Relaxed surfaces of HgAu7 (R-3m)

Miller indices refer to the conventional cell with roughly a = 2.9 Å, c = 58.1 Å. A slab's termination, or an adsorbate's site, needn't be the most stable one. Unless it was free, the lattice is the bulk crystal's, which may come from another functional.

A (0001) slab (14 Au and 2 Hg atoms), relaxed in r2SCAN:
16
Lattice="2.9539 0 0 0 5.1163 0 0 0 33.3854" pbc="T T F"
Hg 0 4.993 7.191
Au 1.477 0.834 9.641
Au 0 3.334 9.665
Au 0 1.674 12.026
Au 1.477 4.243 12.019
Au 1.477 2.55 14.352
Au 0 5.105 14.358
Au 1.477 0.853 16.693
Au 0 3.411 16.693
Au 0 1.717 19.028
Au 1.477 4.272 19.034
Au 0 0.032 21.36
Au 1.477 2.579 21.367
Au 1.477 0.871 23.744
Au 0 3.487 23.72
Hg 0 1.829 26.195

A (0001) slab (14 Au and 2 Hg atoms), relaxed in r2SCAN with the first 8 atoms held:
16
Lattice="2.9539 0 0 0 5.1163 0 0 0 30.8347" pbc="T T F"
Au 0 1.705 12.018
Au 1.477 4.264 12.018
Au 0 0 14.356
Au 1.477 2.558 14.356
Au 1.477 0.853 16.693
Au 0 3.411 16.693
Au 0 1.705 19.029
Au 1.477 4.264 19.029
Hg 1.477 2.468 6.26
Hg 0 5.027 7.245
Au 1.477 0.87 9.642
Au 0 3.37 9.66
Au 0 0.01 21.359
Au 1.477 2.567 21.36
Au 1.477 0.865 23.721
Au 0 3.426 23.718

A (0001) slab with H added as an adsorbate (56 Au, 1 H and 8 Hg atoms), relaxed in r2SCAN with the first 36 atoms held:
65
Lattice="5.9078 5.1163 0 -5.9078 5.1163 0 0 0 33.3854" pbc="T T F"
Hg -2.954 4.993 5.941
Hg 0 4.993 5.941
Hg 2.954 4.993 5.941
Hg 0 10.109 5.941
Au -2.954 3.334 8.415
Au 0 3.334 8.415
Au 2.954 3.334 8.415
Au -4.431 5.951 8.391
Au -1.477 5.951 8.391
Au 1.477 5.951 8.391
Au 4.431 5.951 8.391
Au 0 8.451 8.415
Au 0 1.674 10.776
Au -4.431 4.243 10.769
Au -1.477 4.243 10.769
Au 1.477 4.243 10.769
Au 4.431 4.243 10.769
Au -2.954 6.79 10.776
Au 0 6.79 10.776
Au 2.954 6.79 10.776
Au -1.477 2.55 13.102
Au 1.477 2.55 13.102
Au -2.954 5.105 13.108
Au 0 5.105 13.108
Au 2.954 5.105 13.108
Au -1.477 7.666 13.102
Au 1.477 7.666 13.102
Au 0 10.221 13.108
Au -2.954 3.411 15.443
Au 0 3.411 15.443
Au 2.954 3.411 15.443
Au -4.431 5.969 15.443
Au -1.477 5.969 15.443
Au 1.477 5.969 15.443
Au 4.431 5.969 15.443
Au 0 8.527 15.443
Au 0 1.719 17.765
Au -4.421 4.263 17.775
Au -1.481 4.266 17.793
Au 1.481 4.266 17.793
Au 4.421 4.263 17.775
Au -2.948 6.828 17.782
Au 0 6.827 17.776
Au 2.948 6.828 17.782
Au 0 0.008 20.095
Au -1.47 2.533 20.118
Au 1.47 2.533 20.118
Au -2.969 5.135 20.113
Au 0 5.129 20.096
Au 2.969 5.135 20.113
Au -1.465 7.707 20.122
Au 1.465 7.707 20.122
Au 0 3.447 22.442
Au -2.884 3.463 22.453
Au 2.884 3.463 22.453
Au -1.512 6.011 22.451
Au 1.512 6.011 22.451
Au -4.416 5.937 22.566
Au 4.416 5.937 22.566
Au 0 8.478 22.574
H 0 10.217 23.349
Hg 0 6.494 24.948
Hg -3.126 7.069 24.953
Hg 3.126 7.069 24.953
Hg 0 3.403 25.363

A (0001) slab with O added as an adsorbate (56 Au, 8 Hg and 1 O atoms), relaxed in r2SCAN with the first 36 atoms held:
65
Lattice="5.9078 5.1163 0 -5.9078 5.1163 0 0 0 33.3854" pbc="T T F"
Hg -2.954 4.993 5.941
Hg 0 4.993 5.941
Hg 2.954 4.993 5.941
Hg 0 10.109 5.941
Au -2.954 3.334 8.415
Au 0 3.334 8.415
Au 2.954 3.334 8.415
Au -4.431 5.951 8.391
Au -1.477 5.951 8.391
Au 1.477 5.951 8.391
Au 4.431 5.951 8.391
Au 0 8.451 8.415
Au 0 1.674 10.776
Au -4.431 4.243 10.769
Au -1.477 4.243 10.769
Au 1.477 4.243 10.769
Au 4.431 4.243 10.769
Au -2.954 6.79 10.776
Au 0 6.79 10.776
Au 2.954 6.79 10.776
Au -1.477 2.55 13.102
Au 1.477 2.55 13.102
Au -2.954 5.105 13.108
Au 0 5.105 13.108
Au 2.954 5.105 13.108
Au -1.477 7.666 13.102
Au 1.477 7.666 13.102
Au 0 10.221 13.108
Au -2.954 3.411 15.443
Au 0 3.411 15.443
Au 2.954 3.411 15.443
Au -4.431 5.969 15.443
Au -1.477 5.969 15.443
Au 1.477 5.969 15.443
Au 4.431 5.969 15.443
Au 0 8.527 15.443
Au -0.001 1.717 17.772
Au -4.431 4.265 17.78
Au -1.478 4.257 17.776
Au 1.477 4.28 17.807
Au 4.432 4.257 17.776
Au -2.953 6.834 17.772
Au -0.001 6.818 17.779
Au 2.955 6.818 17.779
Au 0.008 0.019 20.1
Au -1.49 2.549 20.123
Au 1.477 2.557 20.107
Au -2.962 5.135 20.1
Au -0.042 5.115 20.123
Au 2.996 5.115 20.123
Au -1.464 7.666 20.123
Au 1.477 7.671 20.101
Au 1.477 5.927 22.4
Au -2.975 3.437 22.461
Au 0.001 3.42 22.472
Au 2.952 3.42 22.472
Au -1.506 5.926 22.521
Au 4.46 5.926 22.521
Au -4.431 5.961 22.503
Au 0.021 8.553 22.461
Hg -0.202 1.611 24.88
Hg -2.752 6.727 24.88
Hg 0.071 6.691 24.893
Hg 2.883 6.691 24.893
O 1.477 1.884 26.034
